Relaxed surfaces of ZrO2 (C2/c)

Miller indices refer to the conventional cell with roughly a = 5.9 Å, b = 12.1 Å, c = 5.7 Å, beta = 115.3°. A slab's termination, or an adsorbate's site, needn't be the most stable one. Unless it was free, the lattice is the bulk crystal's, which may come from another functional.

A (110) slab (24 O and 12 Zr atoms), relaxed in r2SCAN:
36
Lattice="5.7043 0 0 -1.253 6.6251 0 0 0 28.5811" pbc="T T F"
O 4.437 4.943 7.652
O 1.456 3.611 8.233
Zr 0.388 5.351 8.617
O 4.357 2.071 8.916
Zr 3.357 3.974 9.024
O 1.539 0.67 9.262
O 2.374 5.71 9.596
Zr 0.544 2.398 9.787
O -0.435 4.32 10.068
Zr 3.396 0.952 10.4
O 2.398 2.772 10.611
O 5.262 1.478 11.348
O 3.101 0.379 12.37
O -1.02 5.711 13.108
Zr 4.963 0.926 13.32
O 1.833 4.176 13.775
Zr 0.862 6.07 13.957
O 4.715 2.776 14.181
O 1.12 1.224 14.4
Zr 3.72 4.556 14.624
O 2.75 6.45 14.807
Zr 0.873 3.075 15.261
O -0.102 4.915 15.473
O 2.734 3.621 16.211
O 0.574 2.523 17.233
O 3.438 1.229 17.971
Zr 2.439 3.048 18.182
O -0.686 6.306 18.513
Zr 5.291 1.602 18.794
O 2.208 4.916 18.985
O 4.296 3.331 19.319
Zr 2.478 0.027 19.557
O 1.479 1.929 19.665
Zr 4.195 5.275 19.964
O 4.379 0.39 20.349
O 0.145 5.682 20.93

A (100) slab (32 O and 16 Zr atoms), relaxed in r2SCAN:
48
Lattice="5.7043 0 0 0 12.1412 0 0 0 25.1635" pbc="T T F"
O 3.906 0.848 7.667
O 1.217 2.352 7.656
O 4.069 9.79 7.656
O 1.054 11.293 7.667
Zr 0.123 0.931 8.49
Zr 2.975 11.21 8.49
Zr 2.851 2.291 8.759
Zr 5.703 9.851 8.759
O 1.979 0.781 9.613
O 4.832 11.36 9.613
O 4.856 2.26 9.732
O 2.003 9.882 9.732
O 2.775 3.818 10.136
O 5.627 8.323 10.136
O 5.612 5.233 10.335
O 2.76 6.908 10.335
Zr 4.646 3.621 11.24
Zr 1.794 8.52 11.24
Zr 1.786 5.253 11.289
Zr 4.638 6.888 11.289
O 3.675 5.228 12.192
O 0.823 6.913 12.192
O 0.798 3.756 12.35
O 3.65 8.385 12.35
O 4.346 2.315 12.813
O 1.494 9.826 12.813
O 1.469 0.843 12.971
O 4.321 11.298 12.971
Zr 3.357 0.818 13.874
Zr 0.498 2.45 13.924
Zr 3.35 9.692 13.924
Zr 0.505 11.324 13.874
O 5.235 0.837 14.829
O 2.383 11.304 14.829
O 2.369 2.253 15.027
O 5.221 9.888 15.027
O 0.288 3.811 15.431
O 3.14 8.33 15.431
O 3.164 5.289 15.551
O 0.312 6.852 15.551
Zr 2.292 3.78 16.404
Zr 5.144 8.361 16.404
Zr 5.021 5.14 16.674
Zr 2.169 7.002 16.674
O 3.927 3.719 17.508
O 1.237 5.223 17.497
O 4.089 6.918 17.497
O 1.075 8.422 17.508
